Relaxed surfaces of Al2SbP (I-42d)

Miller indices refer to the conventional cell with roughly a = 5.8 Å, c = 11.4 Å. A slab's termination, or an adsorbate's site, needn't be the most stable one. Unless it was free, the lattice is the bulk crystal's, which may come from another functional.

A (110) slab (12 Al, 6 P and 6 Sb atoms), relaxed in r2SCAN+rVV10:
24
Lattice="7.0855 0 0 -2.3145 6.6968 0 0 0 24.87" pbc="T T F"
Sb 1.351 6.649 6.951
P 5.934 3.323 7.185
Al -0.9 5.555 7.716
Al 3.88 2.439 7.856
Al 0.027 2.677 9.125
P 2.302 3.403 9.323
Sb 6.977 0.068 9.444
Al 2.189 5.815 9.363
P 3.462 0.046 11.333
Al 3.389 2.442 11.256
Sb 5.874 3.398 11.392
Al -1.125 6.039 11.642
Al 2.417 6.039 13.228
P 7.005 0.046 13.537
Sb 2.331 3.398 13.478
Al -0.154 2.442 13.614
Sb 3.434 0.068 15.426
P 5.845 3.403 15.547
Al -1.354 5.815 15.507
Al 3.57 2.677 15.745
Al 0.337 2.439 17.014
Al 2.643 5.555 17.154
P 2.391 3.323 17.685
Sb -2.191 6.649 17.919

A (102) slab (20 Al, 10 P and 10 Sb atoms), relaxed in r2SCAN+rVV10:
40
Lattice="5.8141 0 0 0 16.3836 0 0 0 22.7824" pbc="T T F"
Sb 0.102 0.007 6.919
Sb 0.009 12.2 6.905
P 0.004 8.185 7.248
P 0.097 4.181 7.276
Al 4.739 2.233 7.68
Al 4.518 14.335 7.748
Al 4.841 6.155 7.816
Al 4.628 10.071 7.886
Al 1.495 12.241 9.146
Al 1.301 8.34 9.212
P 2.771 10.221 9.339
P 2.769 14.286 9.318
Al 1.309 16.196 9.316
Sb 2.765 2.028 9.356
Al 1.12 4.107 9.403
Sb 2.767 6.16 9.384
Al 4.249 14.437 11.209
Sb 5.732 12.238 11.293
P 5.721 16.344 11.293
Al 4.484 2.017 11.391
Al 4.008 10.209 11.391
P 5.721 4.074 11.49
Sb 5.732 8.181 11.489
Al 4.249 5.981 11.573
Sb 2.765 2.006 13.427
P 2.771 10.198 13.444
Sb 2.767 14.259 13.399
Al 1.12 16.312 13.38
Al 1.309 4.222 13.466
P 2.769 6.132 13.464
Al 1.495 8.178 13.636
Al 1.301 12.079 13.571
Al 4.628 10.347 14.896
Al 4.518 6.083 15.035
Al 4.841 14.263 14.967
Al 4.739 1.801 15.102
P 0.004 12.233 15.534
P 0.097 16.237 15.507
Sb 0.102 4.027 15.863
Sb 0.009 8.218 15.878

A (211) slab (20 Al, 10 P and 10 Sb atoms), relaxed in r2SCAN+rVV10 with the first 15 atoms held:
40
Lattice="7.0855 0 0 -0.0709 10.8539 0 0 0 26.7421" pbc="T T F"
Al 5.966 3.036 11.069
P 7.015 9.297 11.579
Al 4.737 9.895 11.992
Sb 5.857 5.419 12.213
Al 3.399 6.252 12.723
Sb 4.7 1.542 12.847
Al 2.242 2.493 13.068
P 3.472 8.518 13.481
Al 1.195 9.234 13.606
P 2.315 4.641 14.116
Al 0.037 5.239 14.529
Sb 1.157 0.763 14.75
Al 5.784 1.596 15.259
Sb 7.015 7.739 15.384
Al 4.556 8.691 15.605
Sb 1.01 3.274 7.041
Sb 0.303 0.5 7.43
Al 6.128 4.633 8.17
P 6.079 6.975 8.248
Al 5.102 0.973 8.489
Al 4.009 7.535 9.026
P 4.568 3.146 9.083
Al 2.229 3.605 9.393
Sb 3.459 10.038 9.598
Al 0.987 0.069 10.074
Sb 2.255 6.11 10.294
Al 6.923 7.165 10.492
P 1.136 2.265 10.977
P 5.844 3.851 16.03
Al 3.497 4.44 16.229
P 4.661 0.017 16.628
Al 2.349 0.624 17.158
Sb 3.385 6.906 17.158
Al 0.222 4.335 17.864
Al 1.068 7.854 17.935
Sb 2.479 3.051 18.237
Al 6.109 9.891 18.175
Al 5.411 7.454 18.664
P 1.228 10.077 18.724
P 0.08 6.15 19.294

A (112) slab (16 Al, 8 P and 8 Sb atoms), relaxed in r2SCAN+rVV10 with the first 12 atoms held:
32
Lattice="7.0855 0 0 0 8.2224 0 0 0 27.6735" pbc="T T F"
Sb 2.315 0 11.453
Sb 5.857 2.056 11.453
P 2.315 4.111 11.453
P 5.857 6.167 11.453
Al 2.387 3.955 13.837
Al 5.93 6.323 13.837
Al 2.206 0.156 14.091
Al 5.749 1.9 14.091
P 7.015 0 14.801
P 3.472 2.056 14.801
Sb 7.015 4.111 14.801
Sb 3.472 6.167 14.801
Sb 0.98 5.94 7.912
Al 3.563 6.232 7.943
Sb 5.025 4.076 7.999
P 4.778 0.034 8.146
Al 0.112 0.145 8.086
Al 3.409 1.999 8.099
P 1.115 2.216 8.106
Al 1.235 2.225 10.475
Al 1.038 6.006 10.637
Al 4.782 8.069 10.559
Al 4.586 4.263 10.655
Al 3.535 2.217 17.134
Al 0.053 8.019 17.201
Al 7.01 4.323 17.393
Al 3.152 5.975 17.501
P 4.67 4.099 18.086
Sb 4.629 8.216 18.204
P 0.998 6.167 18.332
Sb 1.114 2.027 18.389
Al 5.684 2.227 19.074
